Relaxed structures: Fm-3m NaBr(110) on F-43m CdSe(110)

1 cell of NaBr(110) on 1 of CdSe(110), with [1-10] along [1-10]; the film is strained by +3.8% and +3.8% in the plane and −2.5% along its normal. The learned potential PET-MAD placed the film on the substrate, for up to three pairs of terminations. DFT then relaxed up to 6 Å on each side of the interface, with the rest of the substrate held and the rest of the film rigid, and the same atoms of each slab alone.

The interface (9 Br, 11 Cd, 9 Na and 11 Se atoms), relaxed in r2SCAN+rVV10:
40
Lattice="4.3211 0 0 0 6.1109 0 0 0 53.76" pbc="T T F"
Se 2.166 1.693 6.758
Cd 0.005 0.479 7.49
Cd 2.165 3.071 8.983
Se 0.004 4.598 9.153
Se 2.165 1.574 11.22
Cd 0.005 0.041 11.309
Cd 2.161 3.055 13.415
Se 0 4.583 13.415
Cd 0 0 15.575
Se 2.161 1.528 15.575
Cd 2.161 3.055 17.736
Se 0 4.583 17.736
Cd 0 0 19.897
Se 2.161 1.528 19.897
Cd 2.161 3.055 22.057
Se 0 4.583 22.057
Cd 0.004 0.03 24.181
Se 2.164 1.549 24.234
Se 0.005 4.562 26.313
Cd 2.166 3.032 26.447
Cd 0.006 0.161 28.25
Se 2.167 1.649 28.657
Na 0.014 2.226 30.808
Br 0.01 5.126 30.782
Br 2.175 2.149 32.805
Na 2.171 5.217 32.753
Na 0.015 2.151 34.829
Br 0.015 5.208 34.809
Br 2.177 2.153 36.852
Na 2.177 5.208 36.852
Na 0.017 2.153 38.883
Br 0.017 5.208 38.883
Br 2.177 2.153 40.914
Na 2.177 5.208 40.914
Na 0.014 2.152 42.916
Br 0.016 5.207 42.957
Br 2.177 2.151 44.963
Na 2.184 5.209 45.08
Na 0.015 2.154 46.809
Br 0.023 5.205 47.019

The strained slab of Fm-3m NaBr(110) alone (9 Br and 9 Na atoms), relaxed in r2SCAN+rVV10:
18
Lattice="4.3211 0 0 0 6.1109 0 0 0 30.24" pbc="T T F"
Br 0.023 5.203 6.985
Na 0.017 2.149 7.192
Na 2.183 5.204 8.923
Br 2.179 2.149 9.04
Br 0.021 5.205 11.048
Na 0.019 2.149 11.084
Br 2.181 2.151 13.088
Na 2.181 5.206 13.088
Na 0.02 2.151 15.119
Br 0.02 5.206 15.119
Br 2.181 2.151 17.15
Na 2.181 5.206 17.15
Na 0.017 2.15 19.152
Br 0.019 5.205 19.193
Br 2.18 2.149 21.199
Na 2.187 5.207 21.316
Na 0.018 2.153 23.045
Br 0.026 5.203 23.255
